Relaxed structures from a DFT study of CH2CCHCCH2 adsorbed on Al/Rh-terminated RhAl(110)

They can include metastable forms and reference structures, such as a clean host or a free molecule. Learned potentials proposed many of the starting structures, and made any amorphous part.

A slab (Al32C5H5Rh32), relaxed in rev-vdW-DF2 with the first 32 atoms held:
74
Lattice="10.3569 0 0 -3.4523 9.7646 0 0 0 22.5" pbc="T T F"
Rh 0.863 1.221 6
Al 3.452 1.221 6
Rh 6.042 1.221 6
Al 8.631 1.221 6
Al 0 3.662 6
Rh 2.589 3.662 6
Al 5.178 3.662 6
Rh 7.768 3.662 6
Rh -0.863 6.103 6
Al 1.726 6.103 6
Rh 4.315 6.103 6
Al 6.905 6.103 6
Al -1.726 8.544 6
Rh 0.863 8.544 6
Al 3.452 8.544 6
Rh 6.042 8.544 6
Al 0 0 8.114
Rh 2.589 0 8.114
Al 5.178 0 8.114
Rh 7.768 0 8.114
Rh -0.863 2.441 8.114
Al 1.726 2.441 8.114
Rh 4.315 2.441 8.114
Al 6.905 2.441 8.114
Al -1.726 4.882 8.114
Rh 0.863 4.882 8.114
Al 3.452 4.882 8.114
Rh 6.042 4.882 8.114
Rh -2.589 7.324 8.114
Al 0 7.324 8.114
Rh 2.589 7.324 8.114
Al 5.179 7.324 8.114
Rh 0.88 1.208 10.242
Rh 6.058 1.202 10.176
Rh 2.571 3.651 10.21
Al 5.182 3.674 10.229
Rh 7.783 3.669 10.178
Rh -0.855 6.099 10.183
Al 1.73 6.101 10.24
Rh 4.314 6.104 10.182
Al 6.903 6.101 10.23
Rh 0.851 8.549 10.192
Al 3.448 8.532 10.249
Rh 6.026 8.561 10.2
Al 3.449 1.223 10.251
Al 8.635 1.231 10.252
Al 0.002 3.654 10.266
Al -1.715 8.535 10.255
Rh 4.352 2.461 12.201
Rh 6.036 4.911 12.249
Rh 2.603 7.317 12.248
Rh 7.765 7.276 12.231
Rh 7.781 0.049 12.344
Rh 9.368 2.434 12.318
Rh 0.854 4.908 12.257
Rh -0.714 9.743 12.344
Al 6.848 2.5 12.378
Al 3.461 4.884 12.426
Al 0.006 7.318 12.424
Al 5.173 7.333 12.44
Al -3.37 9.678 12.354
Al 1.804 9.752 12.404
Al 8.621 4.862 12.48
Al 1.672 2.54 12.567
C 1.718 1.136 14.012
C 9.545 1.169 13.992
C 0.411 0.633 14.435
C 8.288 0.571 14.423
C 2.892 0.556 14.536
H 3.791 1.169 14.647
H 7.535 1.272 14.801
H 4.908 9.442 15.06
H -0.624 9.471 15.228
H -3.061 9.679 15.271

A slab (Al32C5H5Rh32), relaxed in rev-vdW-DF2 with the first 32 atoms held:
74
Lattice="10.3569 0 0 -3.4523 9.7646 0 0 0 22.5" pbc="T T F"
Rh 0.863 1.221 6
Al 3.452 1.221 6
Rh 6.042 1.221 6
Al 8.631 1.221 6
Al 0 3.662 6
Rh 2.589 3.662 6
Al 5.178 3.662 6
Rh 7.768 3.662 6
Rh -0.863 6.103 6
Al 1.726 6.103 6
Rh 4.315 6.103 6
Al 6.905 6.103 6
Al -1.726 8.544 6
Rh 0.863 8.544 6
Al 3.452 8.544 6
Rh 6.042 8.544 6
Al 0 0 8.114
Rh 2.589 0 8.114
Al 5.178 0 8.114
Rh 7.768 0 8.114
Rh -0.863 2.441 8.114
Al 1.726 2.441 8.114
Rh 4.315 2.441 8.114
Al 6.905 2.441 8.114
Al -1.726 4.882 8.114
Rh 0.863 4.882 8.114
Al 3.452 4.882 8.114
Rh 6.042 4.882 8.114
Rh -2.589 7.324 8.114
Al 0 7.324 8.114
Rh 2.589 7.324 8.114
Al 5.179 7.324 8.114
Rh 0.877 1.183 10.213
Rh 6.017 1.238 10.177
Al 8.624 1.223 10.223
Rh 2.606 3.65 10.178
Al 0.013 3.65 10.222
Rh 7.746 3.673 10.175
Rh -0.853 6.096 10.167
Al 1.741 6.095 10.222
Rh 4.355 6.102 10.213
Al 3.448 8.55 10.223
Rh 0.845 8.561 10.175
Al 3.454 1.22 10.271
Al 5.18 3.661 10.271
Al 6.908 6.099 10.275
Al -1.721 8.542 10.275
Rh 6.056 8.534 10.264
Rh 7.685 0.059 12.218
Rh -0.856 2.452 12.208
Rh 0.91 4.849 12.236
Rh 2.582 7.313 12.208
Rh 4.307 2.447 12.281
Rh -2.391 7.184 12.287
Al 1.725 2.406 12.395
Al 6.911 2.471 12.446
Al -1.635 4.814 12.399
Al 3.485 4.895 12.395
Rh 6.132 4.851 12.364
Al 0.095 7.26 12.399
Rh -0.803 9.69 12.364
Al 1.7 9.749 12.446
Al 10.202 0.071 12.525
Al 5.06 7.446 12.525
C 6.252 6.844 14.008
C -2.642 8.912 14.008
C 7.44 7.556 14.393
C 5.99 5.505 14.473
C -1.467 9.606 14.473
H 1.854 0.878 14.798
H 4.969 5.283 14.798
H 6.745 5.021 15.111
H -0.759 9.056 15.111
H -2.279 7.104 15.173

A slab (Al32C5H5Rh32), relaxed in rev-vdW-DF2 with the first 32 atoms held:
74
Lattice="10.3569 0 0 -3.4523 9.7646 0 0 0 22.5" pbc="T T F"
Rh 0.863 1.221 6
Al 3.452 1.221 6
Rh 6.042 1.221 6
Al 8.631 1.221 6
Al 0 3.662 6
Rh 2.589 3.662 6
Al 5.178 3.662 6
Rh 7.768 3.662 6
Rh -0.863 6.103 6
Al 1.726 6.103 6
Rh 4.315 6.103 6
Al 6.905 6.103 6
Al -1.726 8.544 6
Rh 0.863 8.544 6
Al 3.452 8.544 6
Rh 6.042 8.544 6
Al 0 0 8.114
Rh 2.589 0 8.114
Al 5.178 0 8.114
Rh 7.768 0 8.114
Rh -0.863 2.441 8.114
Al 1.726 2.441 8.114
Rh 4.315 2.441 8.114
Al 6.905 2.441 8.114
Al -1.726 4.882 8.114
Rh 0.863 4.882 8.114
Al 3.452 4.882 8.114
Rh 6.042 4.882 8.114
Rh -2.589 7.324 8.114
Al 0 7.324 8.114
Rh 2.589 7.324 8.114
Al 5.179 7.324 8.114
Rh 0.877 1.21 10.171
Rh 6.024 1.228 10.237
Al 8.634 1.218 10.218
Al -0.004 3.666 10.231
Rh 2.59 3.657 10.174
Al 5.165 3.671 10.246
Rh 7.755 3.676 10.236
Rh -0.878 6.098 10.199
Al 1.72 6.108 10.235
Rh 4.32 6.104 10.174
Al -1.718 8.538 10.238
Al 3.447 8.547 10.231
Rh 6.056 8.534 10.171
Rh 0.863 8.56 10.199
Al 3.458 1.222 10.259
Al 6.905 6.097 10.259
Rh 2.577 0.001 12.239
Rh -0.828 2.417 12.207
Rh 0.84 4.89 12.235
Rh -2.593 7.335 12.24
Rh 2.574 7.343 12.235
Rh 4.351 9.74 12.207
Rh 4.231 2.55 12.299
Rh 5.91 4.926 12.299
Al 6.958 2.404 12.39
Al 1.713 2.461 12.417
Al 0.004 7.321 12.401
Al 5.155 7.329 12.417
Al -3.445 9.759 12.42
Al 3.383 4.931 12.471
Al 5.22 0.003 12.638
Al 8.642 4.843 12.638
C 5.203 2.092 14.063
C 6.667 4.164 14.063
C 6.353 2.833 14.497
C 4.936 0.818 14.647
C 7.78 4.84 14.646
H 3.888 0.513 14.726
H 7.718 5.93 14.724
H 6.908 2.44 15.367
H 5.568 0.464 15.476
H 8.324 4.362 15.474

A slab (Al32C5H5Rh32), relaxed in rev-vdW-DF2 with the first 32 atoms held:
74
Lattice="10.3569 0 0 -3.4523 9.7646 0 0 0 22.5" pbc="T T F"
Rh 0.863 1.221 6
Al 3.452 1.221 6
Rh 6.042 1.221 6
Al 8.631 1.221 6
Al 0 3.662 6
Rh 2.589 3.662 6
Al 5.178 3.662 6
Rh 7.768 3.662 6
Rh -0.863 6.103 6
Al 1.726 6.103 6
Rh 4.315 6.103 6
Al 6.905 6.103 6
Al -1.726 8.544 6
Rh 0.863 8.544 6
Al 3.452 8.544 6
Rh 6.042 8.544 6
Al 0 0 8.114
Rh 2.589 0 8.114
Al 5.178 0 8.114
Rh 7.768 0 8.114
Rh -0.863 2.441 8.114
Al 1.726 2.441 8.114
Rh 4.315 2.441 8.114
Al 6.905 2.441 8.114
Al -1.726 4.882 8.114
Rh 0.863 4.882 8.114
Al 3.452 4.882 8.114
Rh 6.042 4.882 8.114
Rh -2.589 7.324 8.114
Al 0 7.324 8.114
Rh 2.589 7.324 8.114
Al 5.179 7.324 8.114
Rh 0.884 1.211 10.206
Rh 6.033 1.225 10.183
Al 8.621 1.22 10.24
Rh 2.546 3.68 10.232
Rh 7.76 3.665 10.182
Rh -0.838 6.083 10.21
Al 1.746 6.109 10.241
Rh 4.324 6.093 10.178
Al 6.899 6.092 10.243
Al -1.733 8.544 10.248
Rh 6.055 8.519 10.182
Rh 0.844 8.569 10.195
Al 3.466 8.558 10.229
Al 3.452 1.226 10.281
Al -0.01 3.655 10.257
Al 5.173 3.653 10.251
Rh 9.48 2.448 12.247
Rh 2.659 7.35 12.216
Rh 7.756 0.009 12.25
Rh 4.308 2.438 12.269
Rh 6.042 4.885 12.258
Al 0.112 7.348 12.296
Rh -2.564 7.385 12.32
Al 10.275 0.034 12.371
Al 1.727 2.409 12.424
Rh 0.846 4.933 12.42
Al 3.488 4.88 12.385
Al 8.581 4.891 12.381
Rh -0.905 9.682 12.409
Al 5.19 0.017 12.45
Al 6.896 2.43 12.457
Al 5.227 7.352 12.484
C -1.379 7.863 13.983
C 0.265 5.908 14.141
C -1.51 9.192 14.513
C 1.225 4.958 14.573
C -0.412 6.984 14.651
H -2.51 9.6 14.697
H 2.214 5.298 14.897
H 0.868 4.061 15.087
H -0.78 9.528 15.263
H -0.182 7.245 15.693

A slab (Al32C5H5Rh32), relaxed in rev-vdW-DF2 with the first 32 atoms held:
74
Lattice="10.3569 0 0 -3.4523 9.7646 0 0 0 22.5" pbc="T T F"
Rh 0.863 1.221 6
Al 3.452 1.221 6
Rh 6.042 1.221 6
Al 8.631 1.221 6
Al 0 3.662 6
Rh 2.589 3.662 6
Al 5.178 3.662 6
Rh 7.768 3.662 6
Rh -0.863 6.103 6
Al 1.726 6.103 6
Rh 4.315 6.103 6
Al 6.905 6.103 6
Al -1.726 8.544 6
Rh 0.863 8.544 6
Al 3.452 8.544 6
Rh 6.042 8.544 6
Al 0 0 8.114
Rh 2.589 0 8.114
Al 5.178 0 8.114
Rh 7.768 0 8.114
Rh -0.863 2.441 8.114
Al 1.726 2.441 8.114
Rh 4.315 2.441 8.114
Al 6.905 2.441 8.114
Al -1.726 4.882 8.114
Rh 0.863 4.882 8.114
Al 3.452 4.882 8.114
Rh 6.042 4.882 8.114
Rh -2.589 7.324 8.114
Al 0 7.324 8.114
Rh 2.589 7.324 8.114
Al 5.179 7.324 8.114
Rh 0.87 1.21 10.193
Al 3.441 1.234 10.247
Rh 6.048 1.23 10.172
Al 8.631 1.229 10.247
Al -0.004 3.667 10.248
Rh 2.616 3.659 10.209
Al 5.186 3.665 10.247
Rh 7.767 3.66 10.177
Rh -0.863 6.103 10.19
Rh 4.303 6.106 10.193
Al 6.91 6.101 10.248
Rh 0.853 8.53 10.211
Al 3.469 8.538 10.247
Rh 6.03 8.569 10.209
Al 1.729 6.089 10.267
Al -1.74 8.542 10.267
Rh 9.47 2.43 12.247
Rh 6.039 4.856 12.247
Al 1.714 9.747 12.21
Rh 4.298 2.376 12.348
Rh 0.864 4.895 12.269
Rh -2.578 7.329 12.269
Rh 4.26 9.727 12.348
Rh 2.599 0.072 12.373
Al 6.901 2.435 12.433
Al 1.654 2.477 12.372
Al 8.623 4.871 12.426
Al -0.001 7.322 12.412
Al 5.236 7.267 12.372
Rh 2.654 7.357 12.373
Al 10.338 0.006 12.476
Al 3.464 4.867 12.476
C 4.242 0.938 13.97
C 2.922 9.194 13.97
C 5.194 0.022 14.524
C 2.883 0.806 14.457
C 3.252 7.869 14.457
H 2.323 1.718 14.694
H 4.298 7.646 14.694
H 2.561 7.399 15.17
H -0.782 9.763 15.17
H 1.401 9.304 15.453
